Relaxed structures: PdTc on amorphous SiO2

The learned potential PET-MAD made the oxide and the electrode by melting and quenching. DFT then relaxed the atoms toward forces of 0.1 eV/Å.

A periodic stack of oxide and electrode (O68Pd42Si34Tc42), relaxed in r2SCAN:
186
Lattice="10.5 0 0 0 10.5 0 0 0 25.3263" pbc="T T T"
Si 5.591 5.273 0.33
Si 2.803 6.361 0.428
O 7.995 3.117 0.478
O 1.976 4.991 0.741
O 4.333 6.115 0.812
Si 3.039 0.64 0.925
Si 9.819 7.556 0.931
O 4.418 10.246 0.897
O 8.2 7.687 0.959
O 7.022 10.42 0.954
O 10.133 5.973 1.058
O 1.79 10.149 1.135
O 10.435 3.315 1.346
O 2.317 7.537 1.392
O 6.716 5.462 1.48
Si 0.6 4.794 1.575
Si 8.927 2.856 1.776
Si 7.355 6.831 2.046
Si 1.629 8.829 2.05
O 3.073 1.77 2.094
O 0.044 8.447 2.088
O 8.799 1.298 2.293
Si 7.329 0.564 2.403
O 6.323 1.814 2.594
O 6.179 7.729 2.681
O 8.408 3.855 2.935
O 0.814 4.915 3.175
O 8.467 6.594 3.185
O 4.589 3.64 3.351
O 2.388 9.217 3.404
Si 3.403 2.458 3.541
O 7.04 10.006 3.613
Si 5.712 2.546 3.896
Si 6.278 8.602 4.04
O 2.049 2.904 4.294
O 4.488 1.574 4.456
Si 0.894 4.03 4.537
Si 8.399 3.834 4.553
O 4.768 8.645 4.607
O 7.002 2.953 4.845
Si 8.546 6.771 4.785
Si 3.112 8.769 4.794
O 9.932 3.335 4.891
O 2.344 7.358 5.147
O 7.312 7.848 5.127
O 10.074 7.117 5.152
O 8.147 5.26 5.294
O 1.265 5.074 5.716
Si 1.029 6.734 5.937
O 2.857 9.925 5.859
Pd 7.305 2.2 7.103
Pd 1.363 9.459 7.321
Pd 9.516 0.457 7.403
Pd 4.044 9.883 7.643
Tc 6.237 8.37 7.762
Pd 10.076 3.012 8.075
Pd 8.054 4.858 8.072
Pd 0.501 7.095 8.114
Pd 3.284 2.525 8.372
Tc 1.65 4.741 8.419
Pd 5.428 4.225 8.482
Pd 3.205 6.953 8.546
Tc 7.495 10.035 8.709
Tc 1.288 0.91 8.957
Tc 5.6 1.142 8.975
Tc 5.684 6.763 9.332
Pd 8.388 7.213 9.272
Pd 10.157 9.237 9.445
Tc 7.597 2.577 9.495
Tc 10.197 5.275 9.785
Tc 2.506 9.186 9.798
Tc 9.466 1.227 9.954
Tc 5.061 9.332 9.972
Tc 3.246 4.707 10.093
Tc 1.321 2.999 10.184
Pd 3.496 1.071 10.642
Pd 7.287 5 10.67
Tc 1.012 7.356 10.827
Pd 5.3 3.105 10.883
Tc 7.928 9.214 11.033
Tc 6.584 0.825 11.24
Pd 3.674 7.171 11.277
Pd 1.083 0.21 11.432
Pd 9.321 3.432 11.391
Tc 6.473 7.458 11.524
Tc 9.184 6.444 11.942
Pd 1.164 5.005 11.969
Tc 10.064 8.847 12.225
Tc 5.173 5.254 12.28
Tc 4.547 9.715 12.338
Pd 8.872 0.85 12.512
Pd 3.124 3.265 12.677
Pd 0.604 2.332 12.951
Tc 7.257 3.102 13.005
Pd 2.189 8.688 12.985
Tc 5.111 1.512 13.175
Tc 2.642 0.738 13.432
Tc 7.287 5.744 13.462
Pd 6.885 9.81 13.538
Pd 3.033 5.864 13.602
Tc 0.35 6.939 13.762
Pd 9.739 4.49 13.857
Pd 5.193 7.524 13.927
Tc 8.672 8.011 14.31
Tc 0.024 10.192 14.348
Tc 5.158 4.035 14.37
Tc 9.246 1.901 14.925
Tc 4.374 10.192 15.01
Tc 6.733 1.531 15.106
Tc 1.377 2.447 15.402
Pd 2.742 7.875 15.379
Tc 3.84 2.164 15.52
Tc 7.668 3.896 15.523
Pd 1.369 5.401 15.643
Tc 2.067 10.424 15.735
Tc 9.176 6.096 15.794
Tc 8.449 10.092 15.759
Tc 6.628 6.189 15.896
Tc 4.12 5.6 16.025
Pd 6.22 8.823 16.15
Pd 0.179 8.338 16.292
Tc 10.102 3.698 16.564
Tc 5.558 3.7 16.801
Pd 10.424 0.871 17.052
Pd 5.364 0.908 17.286
Pd 2.646 3.87 17.317
Pd 7.969 2.121 17.452
Pd 8.213 7.756 17.521
Pd 3.714 9.242 17.512
Pd 2.66 1.244 17.807
Pd 2.51 6.726 17.77
Pd 7.832 5.007 17.944
Pd 5.229 6.911 17.905
Pd 10.44 6.017 18.023
O 6.462 10.377 19.568
O 8.387 1.688 19.839
O 0.805 1.971 20.003
O 5.559 7.491 20.085
O 3.423 2.696 20.269
Si 6.916 1.238 20.433
O 5.984 2.561 20.357
Si 5.982 9.039 20.433
O 0.411 5.914 20.457
Si 9.775 2.067 20.607
O 4.762 4.965 20.771
Si 2.057 2.293 21.031
Si 4.724 3.348 21.01
O 9.605 3.607 21.168
Si 5.435 6.345 21.314
Si 0.324 4.62 21.538
O 7.17 8.823 21.579
O 4.976 9.733 21.553
O 9.835 0.93 21.731
O 2.147 7.495 21.727
O 1.601 3.664 21.786
Si 0.64 6.955 21.751
O 6.893 5.889 21.87
O 6.945 0.837 22.032
O 2.382 1.101 22.07
O 10.191 8.201 22.124
O 4.572 7.137 22.444
Si 6.338 9.889 22.527
O 4.556 3.065 22.618
O 0.343 5.692 22.78
Si 3.159 7.762 22.968
Si 9.784 0.71 23.308
O 6.95 3.114 23.397
Si 7.512 5.966 23.377
O 3.001 9.334 23.409
Si 2.276 0.299 23.476
Si 9.378 8.417 23.524
O 8.172 7.394 23.562
O 8.803 9.948 23.62
O 0.705 0.161 23.805
O 8.621 4.839 23.815
O 9.405 2.156 23.923
Si 5.462 2.848 23.946
O 6.028 9.5 24.053
Si 8.306 3.301 24.231
O 2.703 6.84 24.216
O 6.225 5.911 24.328
O 5.505 1.376 24.548
O 2.858 1.189 24.718
O 10.317 8.104 24.809
O 5.098 3.795 25.211
Si 5.737 10.492 25.315

A periodic stack of oxide and electrode (O68Pd42Si34Tc42), relaxed in r2SCAN:
186
Lattice="10.5 0 0 0 10.5 0 0 0 27.0093" pbc="T T T"
O 6.59 7.527 0.185
O 5.056 5.295 0.395
Si 3.066 8.36 0.461
Si 4.826 3.751 0.825
O 8.969 3.799 0.88
O 6.305 3.111 0.993
Si 10.338 4.687 0.973
Si 5.553 6.679 1.083
O 6.758 10.031 1.093
O 1.181 3.832 1.282
O 4.246 7.611 1.277
O 2.415 9.441 1.456
Si 7.75 3.134 1.733
O 2.162 1.526 1.944
O 8.164 1.606 2.032
O 3.797 3.681 2.095
Si 2.267 3.108 2.233
O 10.08 5.72 2.194
Si 7.555 0.144 2.345
O 6.34 6.287 2.451
Si 2.14 0.042 2.583
O 8.749 9.608 2.662
O 7.486 3.951 3.113
O 0.722 10.218 3.266
O 6.554 0.283 3.605
Si 6.998 5.402 3.64
Si 9.921 6.245 3.709
O 10.336 7.793 3.735
Si 9.953 9.342 3.698
O 3.258 0.024 3.751
O 1.879 3.408 3.775
O 8.368 6.093 4.21
O 4.334 7.431 4.372
O 0.493 5.492 4.668
O 5.813 5.216 4.757
O 10.064 1.828 4.85
Si 1.682 4.453 4.985
Si 6.274 0.24 5.191
Si 4.478 6.019 5.218
O 9.443 9.775 5.181
Si 3.4 0.311 5.335
O 3.12 5.149 5.296
O 4.872 1.013 5.518
O 6.046 9.177 5.63
Si 4.667 8.321 5.737
Si 9.186 0.754 5.772
O 7.576 0.919 5.933
O 2.129 1.137 5.881
Si 0.734 1.948 6.036
O 3.466 9.355 6.08
O 1.167 3.506 6.226
O 4.739 6.911 6.617
O 10.195 1.1 7.056
Pd 8.972 6.004 7.448
Pd 6.376 0.992 8.518
Pd 7.949 3.612 8.508
Pd 0.116 3.892 8.503
Pd 1.282 6.292 8.643
Pd 9.942 8.383 8.646
Pd 7.25 8.315 8.791
Pd 2.163 8.816 8.793
Pd 3.189 1.257 8.885
Pd 5.271 3.345 8.903
Pd 4.025 6.821 8.944
Pd 6.595 5.773 9.002
Pd 9.041 1.26 9.25
Pd 2.741 4.007 9.254
Pd 4.886 9.433 9.465
Pd 9.243 6.097 9.976
Pd 1.023 2.15 10.365
Pd 0.276 10.157 10.427
Tc 4.909 1.432 10.7
Tc 9.412 3.608 10.689
Tc 7.041 2.507 10.842
Tc 0.93 7.637 10.841
Pd 4.659 4.989 10.868
Tc 5.87 7.465 10.931
Pd 7.117 10.346 10.876
Pd 2.894 10.049 11.015
Tc 1.129 5.157 11.096
Pd 8.71 8.33 11.12
Tc 3.168 7.104 11.376
Tc 7.217 5.031 11.505
Tc 3.029 2.738 11.671
Tc 9.092 1.33 11.833
Tc 5.567 9.026 12.535
Tc 9.543 5.449 12.583
Pd 1.495 0.797 12.885
Tc 2.888 4.957 12.905
Pd 0.117 9.075 12.878
Pd 5.329 3.427 12.953
Tc 7.637 6.972 12.99
Pd 4.184 0.764 13.124
Pd 0.488 3.296 13.057
Tc 8.207 3.227 13.172
Tc 2.968 8.771 13.28
Tc 6.746 1.155 13.369
Pd 4.958 6.591 13.367
Tc 1.269 6.781 13.462
Pd 8.117 9.479 13.506
Tc 2.764 2.658 14.32
Pd 9.735 0.976 14.4
Pd 6.752 5.004 14.609
Tc 9.537 7.095 14.757
Pd 9.484 4.433 15.145
Pd 6.816 7.907 15.227
Pd 4.673 9.514 15.188
Tc 4.14 4.78 15.272
Tc 3.184 7.211 15.277
Tc 1.069 8.826 15.286
Tc 1.529 4.997 15.366
Tc 2.352 0.362 15.506
Tc 4.922 1.888 15.456
Tc 7.093 0.181 15.644
Tc 7.561 2.562 15.583
Tc 0.715 2.453 16.015
Tc 9.079 9.197 16.168
Tc 8.023 5.937 16.719
Tc 5.468 6.369 16.799
Tc 3.035 3.2 16.917
Tc 9.307 1.163 17.005
Tc 5.798 3.807 16.956
Tc 1.217 7.087 17.115
Tc 3.124 8.733 17.236
Tc 4.204 0.699 17.377
Tc 3.171 5.559 17.574
Pd 5.947 9.143 17.604
Pd 0.446 4.596 17.737
Tc 1.764 1.053 17.842
Pd 8.483 3.609 17.832
Tc 0.465 9.583 17.786
Tc 9.328 7.239 17.874
Pd 6.773 1.431 17.998
Pd 8.444 9.743 18.679
Pd 4.57 2.845 19.009
Pd 6.448 5.312 18.959
Pd 4.456 7.273 19.041
O 8.764 6.903 19.721
Si 0.355 9.129 20.227
O 0.589 2.362 20.609
O 10.417 5.044 20.767
O 1.508 10.251 20.816
Si 9.748 6.539 20.924
O 0.47 7.631 20.972
O 9.467 9.639 21.049
Si 10.352 3.581 21.433
Si 1.214 1.155 21.557
O 8.816 3.143 21.6
O 6.252 2.922 22.151
O 8.776 6.511 22.245
O 2.482 1.91 22.265
O 7.932 0.722 22.358
O 3.406 7.132 22.352
Si 7.753 2.303 22.461
Si 9.297 10.357 22.48
O 6.228 7.524 22.578
O 0.084 0.829 22.702
O 3.073 4.555 22.837
O 0.614 3.653 22.884
Si 2.157 3.244 23.163
Si 7.463 6.614 23.173
Si 4.731 7.667 23.196
O 6.759 5.207 23.487
Si 3.087 6.011 23.549
Si 6.351 3.677 23.631
O 4.478 9.182 23.676
O 9.191 9.386 23.744
O 7.697 2.815 24.036
O 4.432 6.527 24.378
O 5.072 3.435 24.545
O 1.827 6.081 24.565
O 7.976 7.237 24.576
O 2.49 2.846 24.694
O 4.276 0.927 24.986
Si 9.068 8.364 24.973
Si 4.595 9.866 25.133
Si 3.969 2.475 25.235
O 0.015 7.755 25.287
O 6.104 9.644 25.635
Si 1.001 6.626 25.86
O 3.587 9.159 26.17
O 8.529 9.081 26.327
O 0.125 5.466 26.591
O 4.016 2.845 26.787
Si 6.996 9.054 26.835
O 1.982 7.266 26.979

A periodic stack of oxide and electrode (O68Pd42Si34Tc42), relaxed in r2SCAN:
186
Lattice="10.5 0 0 0 10.5 0 0 0 28.0981" pbc="T T T"
O 3.981 2.038 0.022
O 7.04 9.046 0.402
Si 8.444 8.249 0.685
Si 5.613 9.516 1.003
O 1.899 0.872 1.058
Si 4.59 1.94 1.511
O 9.287 9.34 1.485
O 5.438 0.559 1.606
O 8.617 6.887 1.595
O 5.199 3.395 2.037
O 5.455 8.401 2.14
O 10.219 1.041 2.23
O 0.751 6.691 2.244
O 2.912 5 2.361
Si 1.318 1.329 2.525
O 3.295 2.224 2.598
Si 9.696 6.327 2.687
Si 9.253 10.374 2.687
Si 3.836 3.789 2.919
O 9.64 4.712 2.858
Si 2.144 6.313 3
O 3.232 7.507 3.106
O 7.797 0.47 3.166
O 0.941 2.802 3.2
Si 4.73 8.001 3.486
O 1.846 0.227 3.628
Si 10.082 3.48 3.825
O 9.847 9.639 3.995
O 9.311 6.939 4.145
O 8.705 2.676 4.174
O 5.588 6.88 4.303
O 4.805 9.339 4.407
Si 7.731 1.413 4.509
O 4.078 4.088 4.476
O 1.694 6.025 4.514
O 6.173 1.797 4.905
Si 2.149 0.205 5.221
O 3.292 1.392 5.335
O 0.163 3.969 5.268
Si 9.733 10.046 5.551
O 8.469 0.571 5.716
Si 1.036 5.23 5.744
Si 9.166 7.084 5.749
Si 4.83 1.63 5.868
Si 5.965 6.777 5.895
O 0.669 0.244 5.956
O 2.872 9.43 5.987
Si 4.508 9.351 6.01
Si 4.016 4.38 6.08
O 7.589 6.689 6.113
O 9.423 8.617 6.268
O 5.118 5.505 6.45
O 10.398 6.208 6.424
O 2.445 4.734 6.502
O 5.277 8.075 6.634
O 5.119 0.224 6.664
O 4.605 2.998 6.742
Pd 0.387 9.588 8.798
Pd 1.819 4.836 8.869
Pd 8.859 7.284 8.906
Pd 2.091 1.223 8.985
Pd 5.027 0.963 9.057
Pd 7.572 2.008 9.188
Pd 2.179 7.456 9.267
Pd 9.538 4.282 9.521
Pd 7.882 9.842 9.451
Tc 3.745 3.233 9.589
Pd 4.356 5.817 9.582
Pd 6.646 4.42 10.028
Tc 10.046 1.629 10.081
Pd 6.326 7.611 10.083
Pd 3.228 9.582 10.188
Tc 0.258 6.495 10.558
Tc 1.414 3.07 10.689
Tc 9.775 8.756 10.886
Tc 5.637 10.024 11.147
Pd 8.356 6.063 11.208
Tc 0.988 0.025 11.303
Tc 6.014 1.933 11.312
Tc 2.317 5.641 11.416
Pd 3.336 1.47 11.488
Tc 8.263 3.044 11.547
Tc 4.486 3.977 11.555
Tc 8.249 0.611 11.724
Pd 4.157 7.463 11.71
Tc 1.63 8.22 12.132
Pd 10.441 4.569 12.253
Pd 7.487 8.508 12.373
Pd 6.172 5.856 12.464
Pd 10.479 1.968 12.729
Tc 3.83 9.841 12.896
Tc 9.934 7.276 12.996
Tc 9.768 9.785 13.226
Pd 2.291 3.38 13.28
Pd 6.285 0.125 13.596
Pd 6.026 3.398 13.72
Pd 8.332 4.764 13.782
Pd 3.999 5.419 13.809
Pd 1.629 0.298 14.025
Tc 4.078 1.661 13.973
Pd 1.45 5.97 13.988
Pd 5.248 7.957 14.139
Pd 8.281 1.906 14.261
Pd 2.544 8.268 14.598
Tc 7.884 7.312 14.725
Tc 0.059 3.515 14.895
Tc 10.447 8.754 15.416
Tc 6.366 5.446 15.481
Pd 7.94 9.913 15.513
Tc 9.858 6.006 15.612
Tc 4.132 10.188 15.594
Tc 6.043 1.626 15.791
Tc 4.25 3.678 15.873
Tc 10.175 0.925 16.037
Tc 2.279 1.907 15.99
Tc 3.914 6.562 16.129
Tc 1.871 4.599 16.218
Tc 8.379 3.896 16.344
Tc 6.183 7.941 16.624
Tc 1.826 9.904 16.608
Tc 1.498 7.037 16.794
Tc 8.751 7.957 17.165
Tc 8.036 1.516 17.306
Tc 0.173 2.961 17.329
Tc 6.031 10.235 17.503
Tc 4.386 1.531 17.579
Tc 6.074 3.398 17.679
Tc 7.643 5.908 17.651
Tc 10.287 5.499 17.926
Pd 3.747 8.58 17.904
Tc 5.008 5.747 17.959
Pd 3.188 3.871 18.379
Pd 2.03 1.2 18.538
Pd 0.312 8.811 18.557
Pd 8.222 9.67 18.916
Pd 9.982 1.138 18.992
Pd 8.5 3.585 19.019
Pd 2.19 6.413 19.133
Pd 6.179 7.851 19.194
Pd 6.376 1.468 19.418
Pd 0.772 3.792 19.66
Si 9.899 9.379 20.782
O 6.943 0.408 21.099
O 10.13 0.526 21.16
O 6.112 8.332 21.467
O 0.777 8.807 21.492
O 8.677 8.952 21.827
O 1.981 6.506 21.887
Si 7.164 9.591 21.917
O 4.539 6.134 22.028
O 3.474 8.588 21.992
O 0.394 2.735 22.291
Si 4.843 7.735 22.282
Si 1.934 8.099 22.288
Si 10.309 1.241 22.578
O 2.617 4.111 22.598
Si 3.125 5.644 22.678
Si 1.204 3.711 23.308
O 6.815 9.837 23.503
O 9 1.177 23.587
O 0.708 0.374 23.672
O 0.316 5.02 23.717
O 5.194 7.852 23.862
O 1.67 8.167 23.899
O 3.159 6.07 24.257
Si 6.067 8.975 24.626
Si 9.924 0.38 24.723
O 1.477 2.917 24.685
Si 2.311 7.217 25.048
O 9.216 6.64 25.111
Si 10.431 5.566 25.216
O 9.491 9.414 25.223
O 5.044 9.858 25.534
O 7.163 8.239 25.563
Si 8.751 8.063 25.768
O 10.151 1.433 25.949
O 1.165 6.407 25.861
Si 0.546 2.799 26.012
O 10.196 4.2 26.107
O 3.119 8.127 26.106
Si 3.823 9.514 26.543
O 2.734 0.225 26.673
O 1.562 2.607 27.246
O 9.07 7.927 27.346
Si 2.511 1.411 27.764
O 4.447 9.322 28.022
